Relaxed crystal structures

YHf3N5 (P63/mmc), relaxed in r2SCAN:
{"group": "P6_3/mmc", "cell": {"a": 3.398, "c": 23.88}, "sites": [["Y", "2a", 0, 0, 0], ["Hf", "2b", 0, 0, 0.25], ["Hf", "4f", "1/3", "2/3", 0.6181], ["N", "2c", "1/3", "2/3", 0.25], ["N", "4e", 0, 0, 0.1539], ["N", "4f", "1/3", "2/3", 0.0587]]}

YHf3N5 (Cm), relaxed in r2SCAN:
{"group": "Im", "cell": {"a": 8.296, "b": 4.02, "c": 7.834, "beta": 88.96}, "sites": [["Y", "2a", 0.4, 0, 0.195], ["Hf", "2a", 0.7354, 0, 0.4028], ["Hf", "2a", 0.5879, 0, 0.7781], ["Hf", "2a", 0.258, 0, 0.5806], ["N", "2a", 0.4978, 0, 0.5035], ["N", "2a", 0.1418, 0, 0.3454], ["N", "2a", 0.6743, 0, 0.1297], ["N", "2a", 0.8098, 0, 0.6486], ["N", "2a", 0.3289, 0, 0.8567]]}

ScHf3N5 (Cm), no spin, relaxed in r2SCAN:
{"group": "Im", "cell": {"a": 7.271, "b": 4.281, "c": 7.444, "beta": 89.58}, "sites": [["Sc", "2a", 0.4, 0, 0.195], ["Hf", "2a", 0.7758, 0, 0.387], ["Hf", "2a", 0.5999, 0, 0.7643], ["Hf", "2a", 0.2194, 0, 0.5778], ["N", "2a", 0.5017, 0, 0.4909], ["N", "2a", 0.1197, 0, 0.3119], ["N", "2a", 0.6763, 0, 0.1059], ["N", "2a", 0.8737, 0, 0.6527], ["N", "2a", 0.3209, 0, 0.8547]]}

YHf3N5 (C2/m), relaxed in r2SCAN:
{"group": "C2/m", "cell": {"a": 10.567, "b": 3.184, "c": 14.589, "beta": 112.13}, "sites": [["Y", "4i", 0.4875, 0, 0.1855], ["Hf", "4i", 0.1625, 0, 0.0532], ["Hf", "4i", 0.3051, 0, 0.3272], ["Hf", "4i", 0.1006, 0, 0.4406], ["N", "4i", 0.1488, 0, 0.1988], ["N", "4i", 0.8136, 0, 0.0895], ["N", "4i", 0.9293, 0, 0.3096], ["N", "4i", 0.7161, 0, 0.404], ["N", "2b", 0, 0.5, 0], ["N", "2d", 0, 0.5, 0.5]]}

YHf3N5 (Cmcm), relaxed in r2SCAN:
{"group": "Cmcm", "cell": {"a": 3.123, "b": 10.7, "c": 13.531}, "sites": [["Hf", "4c", 0, 0.5085, 0.25], ["Y", "4a", 0, 0, 0], ["Hf", "8f", 0, 0.2607, 0.1162], ["N", "4c", 0, 0.1519, 0.25], ["N", "8f", 0, 0.3517, 0.5504], ["N", "8f", 0, 0.1008, 0.6532]]}

YHf3N5 (Cm), relaxed in r2SCAN:
{"group": "Cm", "cell": {"a": 10.7, "b": 3.236, "c": 8.385, "beta": 123.38}, "sites": [["Y", "2a", 0.6225, 0, 0.43], ["Hf", "2a", -0.0329, 0, -0.009], ["Hf", "2a", 0.7968, 0, 0.2191], ["Hf", "2a", 0.1387, 0, 0.7792], ["N", "2a", -0.0034, 0, 0.4818], ["N", "2a", 0.1867, 0, 0.2706], ["N", "2a", 0.7492, 0, 0.7508], ["N", "2a", 0.3791, 0, 0.1033], ["N", "2a", 0.5626, 0, 0.9106]]}

YHf3N5 (R3), relaxed in r2SCAN:
{"group": "R3", "cell": {"a": 9.57, "c": 12.188}, "sites": [["Y", "9b", 0.1679, 0.9513, 0.7083], ["Hf", "9b", 0.157, 0.9354, 0.2119], ["Hf", "9b", 0.8391, 0.5648, 0.2772], ["Hf", "9b", 0.8192, 0.5408, 0.7877], ["N", "3a", 0, 0, 0.3068], ["N", "3a", 0, 0, 0.5499], ["N", "3a", 0, 0, 0.8514], ["N", "9b", 0.112, 0.7428, 0.3149], ["N", "9b", 0.1479, 0.7384, 0.8146], ["N", "9b", 0.6236, 0.7484, 0.5584], ["N", "9b", 0.6247, 0.7555, 0.0633]]}

Hf3N4 (I-43d), no spin, relaxed in r2SCAN:
{"group": "I-43d", "cell": {"a": 6.708}, "sites": [["Hf", "12a", 0.375, 0, 0.25], ["N", "16c", 0.0648, 0.0648, 0.0648]]}

ScHf3N5 (Cm), no spin, relaxed in r2SCAN:
{"group": "Cm", "cell": {"a": 10.627, "b": 3.188, "c": 8.063, "beta": 122.38}, "sites": [["Sc", "2a", 0.6225, 0, 0.43], ["Hf", "2a", -0.0198, 0, -0.0032], ["Hf", "2a", 0.8085, 0, 0.2363], ["Hf", "2a", 0.1607, 0, 0.7874], ["N", "2a", 0.017, 0, 0.4867], ["N", "2a", 0.1994, 0, 0.293], ["N", "2a", 0.7678, 0, 0.7435], ["N", "2a", 0.3928, 0, 0.1108], ["N", "2a", 0.5842, 0, 0.9224]]}

ScHf3N5 (Cmcm), no spin, relaxed in r2SCAN:
{"group": "Cmcm", "cell": {"a": 3.119, "b": 10.412, "c": 13.322}, "sites": [["Sc", "4c", 0, 0.5195, 0.25], ["Hf", "4a", 0, 0, 0], ["Hf", "8f", 0, 0.2651, 0.1169], ["N", "4c", 0, 0.1614, 0.25], ["N", "8f", 0, 0.3645, 0.5469], ["N", "8f", 0, 0.1001, 0.6447]]}
